Relaxed structures: Fm-3m LaSb(100) on P-3m1 Co2AlSi2(0001)

3 cells of LaSb(100) on 5 of Co2AlSi2(0001), with [001] along [1-100]; the film is strained by +2.9% and −1.0% in the plane and +0.1% along its normal. The learned potential PET-MAD placed the film on the substrate, for up to three pairs of terminations. DFT then relaxed up to 6 Å on each side of the interface, with the rest of the substrate held and the rest of the film rigid, and the same atoms of each slab alone.

The interface (15 Al, 30 Co, 12 La, 12 Sb and 30 Si atoms), relaxed in r2SCAN+rVV10:
99
Lattice="0 6.7271 0 -9.7097 -3.3635 0 0 0 38.4" pbc="T T F"
Si -5.826 -1.116 7.118
Si -7.768 2.247 7.118
Si -3.884 2.247 7.118
Si 0 2.247 7.118
Si -1.942 5.611 7.118
Co -7.766 -2.237 7.861
Co -9.708 1.126 7.861
Co -5.824 1.126 7.861
Co -1.94 1.126 7.861
Co -3.882 4.49 7.861
Al -7.768 0.006 8.53
Al -3.884 0.006 8.53
Al 0 0.006 8.53
Al -5.826 3.369 8.53
Al -1.942 3.369 8.53
Co -5.826 -1.116 9.405
Co -7.768 2.248 9.405
Co -3.884 2.248 9.405
Co 0 2.248 9.405
Co -1.942 5.611 9.405
Si -7.768 -2.237 10.196
Si -5.826 1.126 10.196
Si -1.942 1.126 10.196
Si -3.884 4.49 10.196
Si 0 4.49 10.196
Si -5.827 -1.119 11.632
Si -7.769 2.244 11.632
Si -3.885 2.244 11.632
Si -0.001 2.244 11.632
Si -1.943 5.608 11.632
Co -7.768 -2.242 12.468
Co -5.826 1.121 12.468
Co -1.942 1.121 12.468
Co -3.884 4.485 12.468
Co 0 4.485 12.468
Al -7.768 0 13.209
Al -3.884 0 13.209
Al 0 0 13.209
Al -5.826 3.363 13.209
Al -1.942 3.363 13.209
Co -5.826 -1.121 13.951
Co -7.768 2.242 13.951
Co -3.884 2.242 13.951
Co 0 2.242 13.951
Co -1.942 5.606 13.951
Si -7.76 -2.229 14.804
Si -9.708 1.127 14.79
Si -5.814 1.116 14.8
Si -1.944 1.135 14.804
Si -3.891 4.48 14.8
Si -9.708 -1.088 16.209
Si -5.826 -1.124 16.225
Si -7.75 2.245 16.188
Si -3.881 2.238 16.225
Si -1.958 5.61 16.19
Co -7.746 -2.21 17.046
Co -5.785 1.094 17.041
Co -1.963 1.153 17.047
Co -3.927 4.458 17.043
Co -0.002 4.486 17.006
Al -9.708 -3.344 17.745
Al -7.757 -0.004 17.827
Al -3.888 -0.001 17.844
Al -5.821 3.362 17.844
Al -1.95 3.36 17.827
Co -7.763 2.256 18.449
Co -1.943 5.623 18.455
Co -9.705 -1.069 18.574
Co -5.792 -1.163 18.747
Co -3.91 2.204 18.741
Si -7.894 -2.294 19.343
Si -5.918 1.112 19.29
Si -1.81 1.079 19.343
Si -3.789 4.472 19.293
Si -0.001 4.591 19.323
Sb -3.241 2.768 21.345
Sb -6.411 -0.569 21.359
La -9.682 -1.016 21.629
La -3.151 -0.541 21.574
La -6.497 2.854 21.562
Sb -9.678 2.3 21.785
La -6.429 -0.762 24.787
Sb -3.219 -0.77 24.832
Sb -6.428 2.602 24.828
La -3.218 2.596 24.79
Sb -9.68 -0.86 24.861
La -9.676 2.517 24.871
La -9.674 -0.806 28.088
Sb -6.443 -0.809 28.051
La -3.2 -0.806 28.088
Sb -9.68 2.554 28.051
La -6.437 2.558 28.088
Sb -3.207 2.554 28.051
La -6.439 -0.806 31.204
La -9.676 2.558 31.204
La -3.203 2.558 31.204
Sb -9.676 -0.807 31.365
Sb -3.203 -0.807 31.365
Sb -6.439 2.557 31.365

The strained slab of Fm-3m LaSb(100) alone (12 La and 12 Sb atoms), relaxed in r2SCAN+rVV10:
24
Lattice="0 6.7271 0 -9.7097 -3.3635 0 0 0 23.04" pbc="T T F"
Sb -6.423 -0.783 6.598
Sb -9.66 2.581 6.598
Sb -3.186 2.581 6.598
La -9.66 -0.782 6.733
La -3.187 -0.782 6.733
La -6.423 2.581 6.733
Sb -9.66 -0.785 9.91
La -6.424 -0.786 9.867
Sb -3.187 -0.785 9.91
La -9.66 2.577 9.867
Sb -6.424 2.579 9.91
La -3.187 2.577 9.867
Sb -6.429 -0.793 13.13
Sb -9.665 2.57 13.13
Sb -3.192 2.57 13.13
La -9.659 -0.79 13.167
La -3.186 -0.79 13.167
La -6.422 2.574 13.167
La -6.425 -0.79 16.282
La -9.661 2.574 16.282
La -3.188 2.574 16.282
Sb -9.661 -0.791 16.444
Sb -3.188 -0.791 16.444
Sb -6.425 2.573 16.444
